Relaxed surfaces of HfInPd2 (Fm-3m)

Miller indices refer to the conventional cell with roughly a = 6.5 Å. A slab's termination, or an adsorbate's site, needn't be the most stable one. Unless it was free, the lattice is the bulk crystal's, which may come from another functional.

A (110) slab (4 Hf, 4 In and 8 Pd atoms), relaxed in RPBE:
16
Lattice="4.7057 0 0 0 6.6548 0 0 0 22.0585" pbc="T T F"
In 0 3.327 7.344
Hf 0 0 7.607
Pd 2.353 1.61 7.605
Pd 2.353 5.045 7.605
Pd 0 1.635 9.815
Hf 2.353 3.327 9.782
Pd 0 5.019 9.815
In 2.353 0 9.926
In 0 3.327 12.133
Pd 2.353 1.692 12.244
Pd 2.353 4.963 12.244
Hf 0 0 12.276
Pd 0 1.718 14.453
Hf 2.353 3.327 14.452
Pd 0 4.937 14.453
In 2.353 0 14.714

A (110) slab with C added as an adsorbate (1 C, 8 Hf, 8 In and 16 Pd atoms), relaxed in RPBE with the first 16 atoms held:
33
Lattice="4.7057 6.6548 0 -4.7057 6.6548 0 0 0 22.0585" pbc="T T F"
In 0 3.327 6.094
In 0 9.982 6.094
Hf 0 0 6.357
Pd -2.353 5.045 6.355
Pd 2.353 5.045 6.355
Hf 0 6.655 6.357
Pd -2.353 8.265 6.355
Pd 2.353 8.265 6.355
Hf -2.353 3.327 8.532
Hf 2.353 3.327 8.532
Pd 0 1.635 8.565
Pd 0 5.019 8.565
Pd 0 8.29 8.565
Pd 0 11.674 8.565
In -2.353 6.655 8.676
In 2.353 6.655 8.676
In 0 3.327 10.899
Pd -2.358 4.957 10.913
Pd 2.358 4.957 10.913
Pd -2.347 8.353 10.913
Pd 2.347 8.353 10.913
In 0 9.982 10.913
Hf 0 6.667 11.09
Hf 0 13.297 11.09
Hf -2.173 3.327 13.154
Hf 2.173 3.327 13.154
Pd 0 8.418 13.242
Pd 0 11.546 13.242
C 0 3.327 13.412
Pd 0 1.22 13.467
Pd 0 5.435 13.467
In -2.353 6.655 13.503
In 2.353 6.655 13.503

A (110) slab with O added as an adsorbate (8 Hf, 8 In, 1 O and 16 Pd atoms), relaxed in RPBE with the first 16 atoms held:
33
Lattice="4.7057 6.6548 0 -4.7057 6.6548 0 0 0 22.0585" pbc="T T F"
In 0 3.327 6.094
In 0 9.982 6.094
Hf 0 0 6.357
Pd -2.353 5.045 6.355
Pd 2.353 5.045 6.355
Hf 0 6.655 6.357
Pd -2.353 8.265 6.355
Pd 2.353 8.265 6.355
Hf -2.353 3.327 8.532
Hf 2.353 3.327 8.532
Pd 0 1.635 8.565
Pd 0 5.019 8.565
Pd 0 8.29 8.565
Pd 0 11.674 8.565
In -2.353 6.655 8.676
In 2.353 6.655 8.676
In 0 3.328 10.848
Hf 0 6.822 10.945
In 0 9.982 10.948
Hf 0 13.142 10.945
Pd -2.282 4.929 11.069
Pd 2.282 4.929 11.069
Pd -2.424 8.38 11.068
Pd 2.424 8.38 11.068
Pd 0 1.281 13.057
Pd 0 5.374 13.058
Pd 0 8.436 13.231
Pd 0 11.529 13.231
Hf -1.845 3.328 13.422
Hf 1.845 3.328 13.422
In -2.353 6.655 13.492
In 2.353 6.655 13.492
O 0 3.327 14.393

A (110) slab with O added as an adsorbate (8 Hf, 8 In, 1 O and 16 Pd atoms), relaxed in RPBE with the first 16 atoms held:
33
Lattice="4.7057 6.6548 0 -4.7057 6.6548 0 0 0 22.0585" pbc="T T F"
In 0 3.327 6.094
In 0 9.982 6.094
Hf 0 0 6.357
Pd -2.353 5.045 6.355
Pd 2.353 5.045 6.355
Hf 0 6.655 6.357
Pd -2.353 8.265 6.355
Pd 2.353 8.265 6.355
Hf -2.353 3.327 8.532
Hf 2.353 3.327 8.532
Pd 0 1.635 8.565
Pd 0 5.019 8.565
Pd 0 8.29 8.565
Pd 0 11.674 8.565
In -2.353 6.655 8.676
In 2.353 6.655 8.676
In 0.082 3.301 10.929
Pd -2.353 4.904 10.922
Pd 2.353 5.006 10.896
Pd 2.353 8.406 10.927
In -0.082 9.956 10.929
Hf -0.002 6.62 11.009
Hf 0.002 13.275 11.009
Pd -2.353 8.2 11.136
Pd -0.13 1.605 13.16
Hf -2.353 3.354 13.152
Pd -0.025 4.983 13.209
Pd 0.13 8.26 13.16
Pd 0.025 11.638 13.209
Hf -2.353 9.901 13.425
In 2.353 6.585 13.461
In -2.353 6.643 13.655
O -2.353 8.687 14.838

A (110) slab with O added as an adsorbate (8 Hf, 8 In, 1 O and 16 Pd atoms), relaxed in RPBE with the first 16 atoms held:
33
Lattice="4.7057 6.6548 0 -4.7057 6.6548 0 0 0 22.0585" pbc="T T F"
In 0 3.327 6.094
In 0 9.982 6.094
Hf 0 0 6.357
Pd -2.353 5.045 6.355
Pd 2.353 5.045 6.355
Hf 0 6.655 6.357
Pd -2.353 8.265 6.355
Pd 2.353 8.265 6.355
Hf -2.353 3.327 8.532
Hf 2.353 3.327 8.532
Pd 0 1.635 8.565
Pd 0 5.019 8.565
Pd 0 8.29 8.565
Pd 0 11.674 8.565
In -2.353 6.655 8.676
In 2.353 6.655 8.676
In -0.049 3.327 10.928
Pd 2.347 4.902 10.943
Pd -2.359 8.408 10.943
In 0.053 9.982 10.918
Pd -2.324 5.016 11.024
Hf 0.008 6.685 11.01
Pd 2.382 8.293 11.024
Hf 0.008 13.28 11.01
Pd -0.039 1.531 13.163
Hf 2.294 3.327 13.163
Pd -0.039 5.124 13.163
Pd -0.082 8.356 13.223
Pd -0.082 11.609 13.223
Hf -2.35 3.327 13.389
In 2.296 6.607 13.444
In -2.41 6.703 13.444
O -1.14 3.327 14.773

A (110) slab (8 Hf, 8 In and 16 Pd atoms), relaxed in RPBE with the first 16 atoms held:
32
Lattice="4.7057 6.6548 0 -4.7057 6.6548 0 0 0 22.0585" pbc="T T F"
In 0 3.327 6.094
In 0 9.982 6.094
Hf 0 0 6.357
Pd -2.353 5.045 6.355
Pd 2.353 5.045 6.355
Hf 0 6.655 6.357
Pd -2.353 8.265 6.355
Pd 2.353 8.265 6.355
Hf -2.353 3.327 8.532
Hf 2.353 3.327 8.532
Pd 0 1.635 8.565
Pd 0 5.019 8.565
Pd 0 8.29 8.565
Pd 0 11.674 8.565
In -2.353 6.655 8.676
In 2.353 6.655 8.676
In 0 3.327 10.885
In 0 9.982 10.881
Hf 0 -0.001 11.022
Pd -2.356 4.954 10.985
Pd 2.356 4.954 10.985
Hf 0 6.655 11.022
Pd -2.349 8.355 10.985
Pd 2.349 8.355 10.985
Pd 0 1.71 13.207
Hf -2.352 3.327 13.199
Hf 2.352 3.327 13.199
Pd 0 4.945 13.207
Pd 0 8.37 13.207
Pd 0 11.594 13.207
In -2.353 6.655 13.455
In 2.353 6.655 13.455
